Relaxed crystal structures

VFeCoAl (F-43m), relaxed in r2SCAN:
{"group": "F-43m", "cell": {"a": 5.732}, "sites": [["V", "4a", 0, 0, 0], ["Fe", "4c", 0.25, 0.25, 0.25], ["Co", "4d", 0.75, 0.75, 0.75], ["Al", "4b", 0.5, 0.5, 0.5]]}

V3Al (Fm-3m), relaxed in r2SCAN:
{"group": "Fm-3m", "cell": {"a": 6.103}, "sites": [["Al", "4a", 0, 0, 0], ["V", "4b", 0.5, 0.5, 0.5], ["V", "8c", 0.25, 0.25, 0.25]]}

V3Al (Pm-3n), relaxed in r2SCAN:
{"group": "Pm-3n", "cell": {"a": 4.843}, "sites": [["Al", "2a", 0, 0, 0], ["V", "6c", 0.25, 0, 0.5]]}

V11Al5 (Pm-3m), relaxed in r2SCAN:
{"group": "Pm-3m", "cell": {"a": 6.122}, "sites": [["Al", "1a", 0, 0, 0], ["Al", "3c", 0, 0.5, 0.5], ["Al", "1b", 0.5, 0.5, 0.5], ["V", "3d", 0.5, 0, 0], ["V", "8g", 0.2464, 0.2464, 0.2464]]}

V13Al3 (Pm-3m), relaxed in r2SCAN:
{"group": "Pm-3m", "cell": {"a": 6.093}, "sites": [["V", "1a", 0, 0, 0], ["Al", "3c", 0, 0.5, 0.5], ["V", "1b", 0.5, 0.5, 0.5], ["V", "3d", 0.5, 0, 0], ["V", "8g", 0.2421, 0.2421, 0.2421]]}

V7Al3 (I4/m), relaxed in r2SCAN:
{"group": "I4/m", "cell": {"a": 9.691, "c": 6.096}, "sites": [["Al", "2a", 0, 0, 0], ["Al", "2b", 0, 0, 0.5], ["Al", "8h", 0.1998, 0.4024, 0.5], ["V", "8h", 0.2004, 0.4004, 0], ["V", "4d", 0, 0.5, 0.25], ["V", "16i", 0.1024, 0.2028, 0.2547]]}

V4Al (I4/mmm), relaxed in r2SCAN:
{"group": "I4/mmm", "cell": {"a": 4.306, "c": 30.438}, "sites": [["V", "2a", 0, 0, 0], ["V", "2b", 0, 0, 0.5], ["V", "4e", 0, 0, 0.1012], ["V", "4e", 0, 0, 0.3], ["Al", "4e", 0, 0, 0.1996], ["Al", "4e", 0, 0, 0.4012], ["V", "8g", 0, 0.5, 0.0473], ["V", "8g", 0, 0.5, 0.1495], ["V", "4d", 0, 0.5, 0.25]]}

V4Al (I4/m), relaxed in r2SCAN:
{"group": "I4/m", "cell": {"a": 9.615, "c": 6.09}, "sites": [["V", "2a", 0, 0, 0], ["V", "2b", 0, 0, 0.5], ["V", "8h", 0.1951, 0.3974, 0.5], ["Al", "8h", 0.2023, 0.3997, 0], ["V", "4d", 0, 0.5, 0.25], ["V", "16i", 0.0963, 0.1933, 0.2387]]}

V3Al (P4/mmm), relaxed in r2SCAN:
{"group": "P4/mmm", "cell": {"a": 4.278, "c": 12.455}, "sites": [["V", "1a", 0, 0, 0], ["V", "2g", 0, 0, 0.2541], ["Al", "1b", 0, 0, 0.5], ["Al", "1c", 0.5, 0.5, 0], ["Al", "2h", 0.5, 0.5, 0.253], ["V", "1d", 0.5, 0.5, 0.5], ["V", "4i", 0, 0.5, 0.1268], ["V", "4i", 0, 0.5, 0.3766]]}

V3Al (I4/m), relaxed in r2SCAN:
{"group": "I4/m", "cell": {"a": 9.688, "c": 6.066}, "sites": [["V", "2a", 0, 0, 0], ["Al", "2b", 0, 0, 0.5], ["V", "8h", 0.1945, 0.3974, 0.5], ["Al", "8h", 0.2047, 0.4038, 0], ["V", "4d", 0, 0.5, 0.25], ["V", "16i", 0.0991, 0.1968, 0.23]]}

V2Al (Immm), relaxed in r2SCAN:
{"group": "Immm", "cell": {"a": 4.325, "b": 13.029, "c": 6.127}, "sites": [["Al", "2a", 0, 0, 0], ["Al", "2c", 0.5, 0.5, 0], ["V", "4g", 0, 0.3331, 0], ["Al", "4h", 0, 0.3327, 0.5], ["V", "4j", 0.5, 0, 0.2581], ["V", "8l", 0, 0.1684, 0.2542]]}

V7Al3 (Cm), relaxed in r2SCAN:
{"group": "Im", "cell": {"a": 9.672, "b": 6.068, "c": 9.759, "beta": 90.83}, "sites": [["V", "2a", 0, 0, 0], ["Al", "2a", 0.4954, 0, 0.5006], ["Al", "2a", 0.2, 0, 0.4045], ["Al", "2a", 0.5921, 0, 0.1983], ["Al", "2a", 0.7908, 0, 0.5957], ["Al", "2a", 0.3943, 0, 0.7949], ["Al", "2a", 0.296, 0, 0.1024], ["V", "2a", 0.6893, 0, 0.8986], ["V", "2a", 0.0972, 0, 0.6933], ["V", "2a", 0.8926, 0, 0.3037], ["V", "4b", -0.0037, 0.2457, 0.4965], ["V", "4b", 0.0899, 0.2387, 0.2025], ["V", "4b", 0.7997, 0.2299, 0.0973], ["V", "4b", 0.8979, 0.2273, 0.8058], ["V", "4b", 0.1903, 0.2383, 0.8936]]}

V4Al (Immm), relaxed in r2SCAN:
{"group": "Immm", "cell": {"a": 4.307, "b": 21.544, "c": 6.074}, "sites": [["V", "2a", 0, 0, 0], ["V", "2c", 0.5, 0.5, 0], ["Al", "4g", 0, 0.1984, 0], ["Al", "4g", 0, 0.4012, 0], ["V", "4h", 0, 0.1997, 0.5], ["V", "4h", 0, 0.3969, 0.5], ["V", "4j", 0.5, 0, 0.2344], ["V", "8l", 0, 0.0958, 0.2417], ["V", "8l", 0, 0.2993, 0.2464]]}

V4Al (R-3m), relaxed in r2SCAN:
{"group": "R-3m", "cell": {"a": 4.313, "c": 52.53}, "sites": [["V", "3a", 0, 0, 0], ["V", "6c", 0, 0, 0.0478], ["V", "6c", 0, 0, 0.0996], ["V", "6c", 0, 0, 0.1499], ["Al", "6c", 0, 0, 0.2002], ["V", "6c", 0, 0, 0.2503], ["V", "6c", 0, 0, 0.2996], ["V", "6c", 0, 0, 0.348], ["Al", "6c", 0, 0, 0.3991], ["V", "6c", 0, 0, 0.4495], ["V", "3b", 0, 0, 0.5]]}
